Relaxed structures from a DFT study of randomly placed Si vacancies in Mo3Si (Pm-3n); 12.0 per 100 lattice sites, or 48% of the Si sites

They can include metastable forms, forms that only their symmetry keeps from distorting, and reference structures, such as a clean host or a free molecule. Many lattices were held, and may come from another functional. Learned potentials proposed many of the starting structures, and made any amorphous part.

A periodic cell (144 Mo and 25 Si atoms), relaxed in PBEsol with the lattice free:
169
Lattice="0.018 -9.5756 -9.5828 0.004 -9.5788 9.586 -14.3377 0.0164 0.0103" pbc="T T T"
Mo -10.738 -9.488 -7.254
Si -11.928 -11.906 -7.181
Si -7.156 -11.921 -7.194
Mo -3.559 -9.579 -7.212
Mo -13.123 -9.498 -7.173
Mo -8.356 -9.523 -7.214
Mo -5.952 -9.527 -7.218
Si -2.364 -11.994 -7.148
Mo -1.137 -9.587 -7.146
Mo -4.768 -11.997 -5.964
Mo -9.548 -11.935 -5.995
Mo -4.769 -7.18 -6.02
Mo -14.286 -7.102 -5.987
Mo -9.606 -7.084 -6.006
Mo -14.307 -11.938 -5.946
Mo -7.12 -13.174 -4.786
Mo -7.167 -10.755 -4.774
Mo -11.958 -10.737 -4.754
Si -4.728 -9.597 -4.814
Si -9.593 -9.514 -4.807
Mo -2.319 -8.393 -4.792
Mo -11.989 -8.309 -4.841
Mo -7.148 -8.349 -4.832
Mo -7.181 -5.969 -4.84
Mo -2.34 -5.974 -4.795
Si -0.004 -14.35 -4.748
Mo -2.404 -13.181 -4.742
Mo -11.922 -13.132 -4.742
Mo -2.318 -10.784 -4.743
Mo -11.778 -5.947 -4.708
Mo -9.575 -11.963 -3.565
Mo -4.74 -12.007 -3.577
Mo -14.24 -7.155 -3.594
Mo -9.56 -7.162 -3.588
Mo -4.749 -7.177 -3.602
Mo -14.288 -11.919 -3.549
Si -7.139 -16.759 -2.35
Mo -10.767 -14.397 -2.372
Mo -8.353 -14.361 -2.378
Mo -5.916 -14.359 -2.381
Mo -3.577 -14.411 -2.42
Mo -1.19 -14.317 -2.362
Mo -13.098 -9.562 -2.443
Mo -10.768 -9.555 -2.363
Mo -8.389 -9.581 -2.374
Mo -5.961 -9.569 -2.402
Mo -3.544 -9.603 -2.381
Mo -1.155 -9.616 -2.423
Si -7.189 -7.17 -2.423
Si -2.32 -7.203 -2.385
Mo -8.415 -4.781 -2.398
Mo -5.985 -4.778 -2.403
Mo -3.56 -4.779 -2.398
Mo -1.142 -4.768 -2.426
Mo -13.089 -4.7 -2.422
Mo -13.115 -14.349 -2.334
Si -7.164 -11.975 -2.35
Mo -10.749 -4.827 -2.346
Mo -9.568 -16.784 -1.167
Mo -4.692 -16.676 -1.174
Mo -0.022 -16.61 -1.199
Mo -9.608 -11.954 -1.184
Mo -4.732 -11.998 -1.187
Mo -0.045 -12.045 -1.212
Mo -14.271 -7.165 -1.214
Mo -9.584 -7.197 -1.173
Mo -4.766 -7.177 -1.186
Mo -9.612 -2.352 -1.179
Mo -4.781 -2.35 -1.192
Mo -14.291 -2.317 -1.186
Mo -11.879 -17.933 -0.126
Mo -7.166 -17.959 0.048
Mo -2.397 -17.959 -0.027
Mo -7.124 -15.553 0.019
Mo -2.265 -15.558 -0.011
Si -9.549 -14.351 0.042
Mo -11.996 -13.19 -0.042
Mo -2.468 -13.196 -0.043
Mo -11.884 -10.806 0.029
Mo -7.216 -10.777 0.039
Mo -2.363 -10.806 -0.024
Si -14.279 -9.611 -0.026
Si -4.789 -9.611 0.039
Mo -11.91 -8.39 -0.022
Mo -7.187 -8.389 -0.003
Mo -2.368 -8.38 0.042
Mo -11.913 -5.977 -0.002
Mo -7.196 -5.967 0.004
Mo -2.368 -5.985 0.023
Si -4.801 -4.754 0.027
Si -14.28 -4.744 -0.017
Mo -11.89 -3.559 -0.007
Mo -7.224 -3.573 -0.001
Mo -2.376 -3.57 -0.009
Mo -11.991 -1.132 -0.014
Mo -7.159 -1.143 -0.008
Mo -2.378 -1.14 0.021
Mo -7.142 -13.159 0.051
Mo -11.923 -15.595 0.216
Mo -14.285 -16.931 1.195
Mo -9.436 -16.757 1.219
Mo -4.804 -16.772 1.185
Mo -14.271 -12.021 1.199
Mo -4.815 -12.011 1.208
Mo -9.549 -11.929 1.218
Mo -9.554 -7.175 1.169
Mo -4.739 -7.18 1.232
Mo -0.029 -7.19 1.202
Mo -14.333 -2.351 1.199
Mo -9.569 -2.365 1.155
Mo -4.769 -2.348 1.194
Mo -5.978 -14.39 2.345
Si -2.364 -16.764 2.365
Mo -13.137 -14.459 2.379
Mo -3.578 -14.365 2.374
Mo -1.148 -14.377 2.402
Mo -8.347 -14.334 2.443
Mo -10.761 -14.202 2.434
Si -2.378 -11.961 2.364
Mo -13.125 -9.625 2.411
Mo -10.751 -9.619 2.38
Mo -8.365 -9.609 2.362
Mo -1.193 -9.562 2.387
Mo -3.582 -9.539 2.428
Si -11.967 -7.213 2.405
Si -7.136 -7.212 2.411
Mo -13.136 -4.77 2.423
Mo -10.742 -4.777 2.386
Mo -8.37 -4.781 2.36
Mo -5.964 -4.777 2.439
Mo -3.584 -4.82 2.437
Mo -1.204 -4.824 2.394
Mo -5.97 -9.619 2.453
Mo -14.316 -11.989 3.592
Mo -9.551 -12.022 3.59
Mo -4.806 -11.927 3.589
Mo -9.556 -7.19 3.592
Mo -4.729 -7.18 3.624
Mo -0.036 -7.192 3.609
Si -4.763 -14.33 4.753
Mo -12.1 -13.166 4.789
Mo -7.199 -13.172 4.763
Mo -2.332 -13.169 4.786
Mo -11.949 -10.817 4.787
Mo -7.134 -10.781 4.768
Mo -2.421 -10.745 4.793
Si -9.539 -9.622 4.801
Si -0.024 -9.597 4.825
Mo -11.951 -8.379 4.838
Mo -7.147 -8.396 4.81
Mo -2.419 -8.351 4.814
Mo -11.951 -5.99 4.831
Mo -7.138 -5.976 4.805
Mo -2.41 -6.004 4.775
Si -9.544 -4.783 4.789
Mo -14.311 -11.951 6.013
Mo -9.637 -12.041 6.002
Mo -4.769 -11.933 5.978
Mo -9.58 -7.188 6.02
Mo -4.762 -7.189 5.994
Mo -14.308 -7.166 6.064
Si -7.213 -11.96 7.159
Si -2.355 -11.915 7.194
Mo -10.773 -9.6 7.204
Mo -8.379 -9.572 7.223
Mo -5.941 -9.566 7.193
Mo -13.13 -9.544 7.235
Mo -3.597 -9.521 7.186
Mo -1.198 -9.503 7.256

A periodic cell (144 Mo and 25 Si atoms), relaxed in PBEsol with the lattice free:
169
Lattice="4.7737 -9.5788 4.7917 14.3518 4.8035 -0.0026 0.0044 4.7824 14.3566" pbc="T T T"
Mo 14.379 2.41 1.222
Mo 9.51 2.468 1.169
Mo 8.33 0.037 2.315
Mo 1.204 0.006 2.441
Mo 3.566 0.009 2.401
Mo 5.993 0.025 2.433
Mo 10.72 0.012 2.366
Mo 13.133 0.006 2.408
Mo 15.558 0.044 2.399
Si 11.923 2.42 2.403
Mo 13.152 4.804 2.441
Mo 4.669 2.357 3.546
Mo 9.516 -2.429 3.591
Mo 14.346 -2.414 3.625
Mo 4.734 -2.251 3.607
Mo 9.516 2.414 3.571
Mo 14.338 2.433 3.602
Mo 7.162 -3.607 4.74
Mo 7.144 -1.193 4.735
Si 9.516 0.003 4.747
Mo 7.18 3.569 4.679
Si 4.761 -9.536 4.841
Mo 7.191 -8.344 4.834
Mo 11.995 -5.974 4.833
Mo 2.395 -3.559 4.767
Mo 16.703 -3.581 4.806
Mo 2.294 -1.183 4.756
Mo 11.941 -1.201 4.809
Mo 16.764 -1.162 4.803
Si 14.354 0.018 4.826
Mo 2.45 1.183 4.755
Mo 7.101 1.197 4.815
Mo 11.931 1.242 4.81
Mo 7.193 -5.944 4.863
Mo 11.94 -3.595 4.851
Mo 11.774 3.623 4.856
Mo 4.8 -7.125 6.013
Mo 9.681 -7.136 6.009
Mo 4.757 -2.479 5.964
Mo 9.604 -2.412 5.969
Mo 14.311 -2.419 6.011
Mo 4.814 2.372 5.951
Mo 9.509 2.397 5.976
Mo 14.258 2.47 5.985
Mo 8.4 4.712 7.038
Mo 8.371 -4.804 7.129
Mo 10.786 -4.761 7.132
Mo 15.509 -4.764 7.133
Si 7.183 -2.393 7.132
Mo 1.171 0.005 7.149
Mo 5.955 0.024 7.136
Si 2.394 2.381 7.14
Mo 13.115 4.779 7.127
Mo 3.608 -4.785 7.192
Mo 5.963 -4.818 7.191
Si 2.351 -2.397 7.175
Si 16.741 -2.373 7.226
Mo 3.607 -0.014 7.174
Mo 8.354 0.027 7.176
Mo 10.781 -0.018 7.164
Mo 13.124 0.005 7.211
Mo 15.53 0.014 7.208
Mo 13.16 -4.731 7.292
Mo 10.743 4.815 7.301
Mo 9.625 2.416 8.349
Mo 14.324 7.183 8.348
Mo 4.83 -7.221 8.402
Mo 4.785 -2.382 8.392
Mo 9.586 -2.386 8.35
Mo 14.323 -2.301 8.403
Mo 4.829 2.342 8.355
Mo 14.318 2.364 8.371
Mo 7.116 -5.997 9.543
Si 9.547 -4.822 9.525
Mo 11.953 -3.6 9.524
Mo 11.988 -1.206 9.541
Mo 12.005 1.197 9.534
Mo 7.278 3.555 9.521
Mo 11.944 3.599 9.536
Si 14.355 4.765 9.538
Mo 7.144 -3.603 9.569
Mo 16.817 -3.584 9.615
Mo 2.435 -1.213 9.59
Mo 7.15 -1.177 9.553
Mo 16.752 -1.184 9.612
Si 9.572 0.024 9.56
Mo 2.428 1.167 9.56
Mo 7.139 1.224 9.553
Mo 16.736 1.191 9.605
Mo 2.404 3.573 9.572
Si 4.855 4.736 9.563
Mo 11.948 6.002 9.589
Mo 4.741 -2.397 10.737
Mo 4.71 -7.172 10.762
Mo 14.428 -2.485 10.758
Mo 9.566 -2.406 10.761
Mo 4.836 2.362 10.77
Mo 9.543 2.406 10.75
Mo 14.398 2.364 10.758
Mo 14.334 7.19 10.774
Mo 5.943 -4.799 11.939
Mo 10.799 -4.834 11.942
Si 12.012 -2.444 11.945
Mo 3.605 -0.034 11.938
Mo 13.193 -0.013 11.928
Mo 15.572 -0.019 11.917
Mo 17.907 0.021 11.932
Mo 5.978 0.052 11.939
Si 11.957 2.416 11.926
Mo 10.731 4.822 11.894
Mo 8.368 -4.789 11.967
Si 7.141 -2.368 11.952
Mo 8.358 0.021 11.964
Mo 10.778 -0.017 11.968
Si 2.411 2.364 11.988
Mo 8.385 4.737 12.032
Mo 3.627 4.791 11.97
Mo 6.051 4.79 11.956
Mo 13.135 4.823 11.96
Mo 15.558 4.766 11.969
Mo 4.754 -2.382 13.135
Mo 9.543 2.407 13.148
Mo 14.378 2.389 13.137
Mo 9.577 -2.406 13.173
Mo 14.377 -2.426 13.167
Mo 4.825 2.408 13.165
Mo 9.66 7.143 13.173
Mo 14.319 7.205 13.159
Si 4.775 -4.796 14.332
Mo 16.733 1.197 14.32
Mo 16.742 3.596 14.328
Mo 7.246 6.015 14.26
Mo 11.908 5.993 14.337
Mo 11.945 8.381 14.337
Mo 7.19 -3.587 14.368
Mo 12.01 -3.617 14.383
Mo 7.185 -1.168 14.372
Mo 11.947 -1.236 14.382
Mo 16.734 -1.229 14.382
Si 4.79 0.022 14.378
Si 9.571 0.03 14.393
Si 14.347 -0.04 14.361
Mo 2.389 1.211 14.408
Mo 11.97 1.196 14.352
Mo 7.18 1.252 14.374
Mo 2.399 3.596 14.386
Mo 7.203 3.58 14.385
Mo 11.917 3.605 14.356
Si 4.837 4.827 14.385
Si 14.314 4.794 14.358
Mo 4.793 -2.388 15.563
Mo 9.607 -2.409 15.588
Mo 14.286 -2.447 15.573
Mo 4.779 2.407 15.613
Mo 9.536 2.445 15.555
Mo 14.338 2.389 15.561
Si 16.742 2.407 16.745
Mo 5.977 -4.782 16.768
Si 7.207 -2.351 16.808
Mo 3.591 0.047 16.804
Mo 8.381 0.039 16.796
Mo 10.772 -0.044 16.794
Mo 13.164 -0.048 16.802
Mo 15.537 -0.027 16.793
Mo 17.915 -0.017 16.758
Mo 5.978 0.053 16.815
Si 11.925 2.357 16.788
Mo 4.786 -2.357 17.984
Mo 9.623 -2.356 17.975

A periodic cell (144 Mo and 25 Si atoms), relaxed in PBEsol with the lattice free:
169
Lattice="0.0114 -9.548 -9.5588 0.035 -9.6044 9.6152 -14.3268 -4.7534 -0.0035" pbc="T T T"
Mo -4.705 -12.107 -8.39
Mo -9.636 -11.868 -8.287
Mo -5.943 -9.724 -7.441
Mo -13.114 -14.271 -7.164
Mo -1.233 -9.594 -7.17
Mo -10.726 -14.228 -7.109
Mo -8.328 -14.23 -7.066
Mo -3.627 -9.614 -7.079
Mo -4.795 -11.983 -6.005
Mo -0.017 -11.954 -5.956
Mo -14.297 -11.934 -6
Mo -9.345 -11.693 -5.979
Mo -7.195 -15.548 -4.753
Si -4.793 -14.383 -4.785
Mo -11.873 -13.09 -4.779
Mo -7.141 -13.088 -4.789
Mo -2.377 -13.128 -4.759
Mo -2.42 -10.798 -4.786
Mo -11.865 -10.73 -4.825
Mo -6.876 -10.695 -4.837
Si 0.017 -9.564 -4.763
Mo -2.403 -8.408 -4.771
Mo -7.261 -8.326 -4.803
Mo -2.398 -5.987 -4.767
Si -14.28 -19.092 -4.726
Mo -11.888 -17.897 -4.719
Mo -11.897 -15.484 -4.723
Mo -4.809 -16.787 -3.553
Mo -9.607 -16.691 -3.551
Mo -9.526 -12.026 -3.622
Mo -4.695 -11.963 -3.572
Mo -14.276 -11.925 -3.573
Mo -9.488 -7.163 -3.599
Mo -4.819 -7.234 -3.562
Mo 0.009 -11.95 -3.526
Mo -10.707 -19.065 -2.394
Mo -8.318 -19.145 -2.384
Si -2.402 -16.72 -2.35
Mo -8.328 -14.374 -2.398
Mo -5.96 -14.375 -2.361
Mo -13.078 -14.308 -2.38
Mo -10.732 -14.28 -2.425
Mo -3.551 -14.32 -2.366
Si -7.114 -11.929 -2.407
Mo -13.08 -9.579 -2.391
Mo -10.696 -9.597 -2.443
Mo -3.587 -9.623 -2.399
Mo -1.189 -9.608 -2.372
Mo -8.312 -9.524 -2.442
Si -11.888 -7.181 -2.425
Si -2.395 -7.223 -2.376
Mo -1.186 -4.786 -2.394
Mo -13.09 -19.073 -2.319
Mo -1.168 -14.321 -2.329
Mo -5.929 -9.517 -2.301
Mo -5.996 -4.768 -2.312
Mo -3.612 -4.79 -2.343
Mo -14.293 -16.75 -1.186
Mo -9.482 -16.723 -1.19
Mo -14.281 -11.941 -1.2
Mo -9.532 -11.928 -1.222
Mo -4.72 -11.936 -1.165
Mo -14.32 -7.145 -1.194
Mo -9.508 -7.143 -1.195
Mo -4.803 -7.121 -1.172
Mo -4.778 -16.757 -1.147
Mo 0.026 -16.715 -1.129
Mo -7.165 -20.343 -0.065
Si -9.535 -19.094 0.032
Mo -11.945 -17.881 0.02
Mo -7.098 -17.924 0.005
Mo -7.126 -15.575 0.046
Mo -11.901 -15.546 -0.005
Si -4.719 -14.351 0.046
Si -9.527 -14.325 -0.009
Mo -7.135 -13.153 0.027
Mo -11.917 -13.105 0.028
Mo -11.903 -10.774 0.008
Mo -2.414 -10.804 0.02
Mo -7.107 -10.727 0.021
Si -0.001 -9.622 0.022
Si -9.486 -9.54 0.013
Mo -11.913 -8.36 0.015
Mo -2.4 -8.41 0.025
Mo -7.114 -8.338 0.035
Mo -7.131 -5.964 -0.013
Mo -2.397 -5.994 0.014
Mo -11.924 -5.94 0.012
Si -0.001 -4.805 0.014
Mo -2.413 -3.6 0.029
Mo -2.449 -1.203 0.042
Mo -11.899 -22.68 0.079
Mo -11.92 -20.29 0.076
Si 0.008 -19.124 0.066
Mo -2.418 -17.967 0.055
Mo -2.336 -15.544 0.057
Mo -2.313 -13.133 0.052
Si -9.507 -4.734 0.062
Mo -7.127 -3.561 0.155
Mo -14.276 -21.482 1.249
Mo -14.283 -16.766 1.244
Mo -9.533 -16.704 1.24
Mo -14.283 -11.951 1.226
Mo -4.723 -11.958 1.236
Mo -9.538 -11.937 1.238
Mo -4.791 -7.245 1.215
Mo -9.503 -7.132 1.247
Mo -0.027 -2.4 1.224
Mo -4.792 -16.798 1.257
Mo -13.061 -19.163 2.38
Mo -8.254 -19.007 2.413
Mo -8.325 -14.367 2.43
Mo -5.952 -14.412 2.446
Mo -13.071 -14.33 2.422
Mo -10.748 -14.308 2.419
Mo -1.149 -14.34 2.425
Mo -13.097 -9.579 2.409
Mo -10.707 -9.566 2.449
Mo -5.933 -9.55 2.372
Mo -1.184 -9.632 2.415
Si -2.387 -7.224 2.417
Si -11.911 -7.138 2.449
Mo -6.009 -4.955 2.383
Mo -3.602 -4.815 2.379
Mo -1.203 -4.772 2.41
Mo -10.7 -19.061 2.452
Si -2.382 -16.777 2.454
Mo -3.543 -14.365 2.456
Si -7.123 -11.949 2.452
Mo -3.582 -9.651 2.454
Mo -8.321 -9.514 2.474
Mo -4.814 -16.851 3.642
Mo -14.288 -16.743 3.576
Mo -9.517 -16.747 3.592
Mo -4.697 -11.981 3.637
Mo -14.277 -11.94 3.597
Mo -9.545 -11.895 3.634
Mo -4.814 -7.272 3.605
Mo -9.497 -7.112 3.64
Si -14.244 -19.149 4.789
Mo -11.859 -17.949 4.788
Mo -11.894 -15.558 4.791
Mo -7.132 -15.605 4.837
Si -9.505 -14.337 4.827
Mo -2.35 -13.174 4.822
Mo -11.898 -13.13 4.803
Mo -2.398 -10.798 4.797
Mo -11.881 -10.737 4.777
Si 0.009 -9.6 4.81
Mo -2.399 -8.419 4.822
Mo -2.386 -5.995 4.798
Si -4.759 -14.402 4.877
Mo -7.135 -13.125 4.864
Mo -6.978 -10.726 4.851
Mo -7.305 -8.365 4.868
Mo -4.785 -11.965 6.044
Mo 0.034 -12.002 6.004
Mo -9.453 -11.901 6.028
Mo 0.021 -7.204 6.021
Mo -10.685 -14.351 7.233
Mo -13.097 -14.349 7.218
Mo -8.267 -14.322 7.245
Si -2.41 -11.991 7.238
Si -11.875 -11.914 7.211
Mo -3.621 -9.584 7.196
Mo -1.203 -9.6 7.233
Mo -5.956 -9.523 7.264
Mo -9.496 -11.961 8.429
Mo -4.804 -11.907 8.465
